Relaxed structures from a DFT study of the aqueous cleavage of the Si-O bond of Si(OSiH3)(CH3)2-OSiH3 (a cluster model of a low-k organosilicate) by OH⁻; 3 further explicit waters

They can include metastable forms and fragments. Learned potentials proposed many of the starting structures.

The reactants' complex (2 C, 19 H, 6 O and 3 Si atoms, charge -1, singlet), relaxed in B3LYP-D4 in a continuum of water:
30
pbc="F F F"
C 1.52 -0.538 -1.974
Si 1.378 -0.42 -0.138
C 2.944 -0.791 0.778
O 0.872 1.113 0.254
Si 0.7 2.046 1.608
O 0.189 -1.464 0.362
Si -0.416 -2.205 1.706
O -2.662 0.882 -1.569
O -1.986 -1.65 -1.648
O -0.566 2.399 -1.987
O -2.914 1.172 1.008
H 2.264 0.184 -2.347
H 0.558 -0.33 -2.465
H 1.846 -1.55 -2.263
H 3.282 -1.82 0.57
H 3.743 -0.097 0.469
H 2.806 -0.691 1.867
H 0.067 1.254 2.691
H -0.144 3.209 1.26
H 2.031 2.514 2.064
H -1.603 -1.457 2.187
H -0.816 -3.583 1.34
H 0.609 -2.24 2.777
H -3.472 1.104 -2.049
H -1.206 -1.663 -1.068
H -2.275 -0.678 -1.645
H -1.402 1.838 -1.867
H 0.036 2.05 -1.307
H -2.545 0.361 1.387
H -2.836 1.051 0

The products' complex (2 C, 19 H, 6 O and 3 Si atoms, charge -1, singlet), relaxed in B3LYP-D4 in a continuum of water:
30
pbc="F F F"
C 2.381 -1.88 1.205
Si 1.378 -0.684 0.205
C 2.387 0.557 -0.733
O 0.493 -1.536 -0.932
Si -0.095 -3.044 -1.236
O -1.048 1.98 0.204
Si -0.471 3.487 0.188
O 0.314 0.059 1.219
O -2.142 -1.264 1.669
O -1.229 0.591 -2.087
O -3.43 1.122 0.908
H 3.049 -2.471 0.556
H 1.731 -2.579 1.756
H 3.005 -1.343 1.938
H 3.093 0.054 -1.413
H 1.739 1.213 -1.335
H 2.967 1.189 -0.04
H 0.853 -3.789 -2.1
H -0.292 -3.796 0.027
H -1.391 -2.902 -1.94
H -0.16 3.968 -1.194
H -1.429 4.477 0.769
H 0.797 3.616 0.971
H -0.211 0.852 0.837
H -1.232 -0.912 1.568
H -2.7 -0.497 1.405
H -0.676 -0.177 -1.861
H -1.187 1.154 -1.265
H -2.546 1.511 0.621
H -3.947 1.046 0.093

An intermediate (2 C, 19 H, 6 O and 3 Si atoms, charge -1, singlet), relaxed in B3LYP-D4 in a continuum of water:
30
pbc="F F F"
C 0.238 -0.289 2.366
Si 0.052 -0.056 0.504
C -1.154 1.256 -0.113
O 1.447 1.224 0.442
Si 2.033 2.363 1.433
O -1.198 -1.374 0.261
Si -1.27 -2.915 0.778
O 1.651 1.822 -2.281
O 0.279 -0.641 -3.119
O -2.357 -1.105 -2.199
O 1.081 -0.988 -0.511
H -0.504 -0.97 2.808
H 0.136 0.68 2.885
H 1.242 -0.676 2.606
H -1.002 1.435 -1.19
H -0.977 2.215 0.397
H -2.205 0.967 0.034
H 0.96 3.161 2.096
H 2.883 1.798 2.52
H 2.878 3.314 0.658
H -2.233 -3.065 1.906
H -1.735 -3.802 -0.323
H 0.045 -3.427 1.252
H 1.142 1.09 -2.682
H 0.617 -0.877 -2.222
H -0.692 -0.716 -2.994
H -1.982 -1.178 -1.283
H -2.926 -0.322 -2.17
H 1.596 1.646 -1.312
H 1.954 -0.571 -0.551
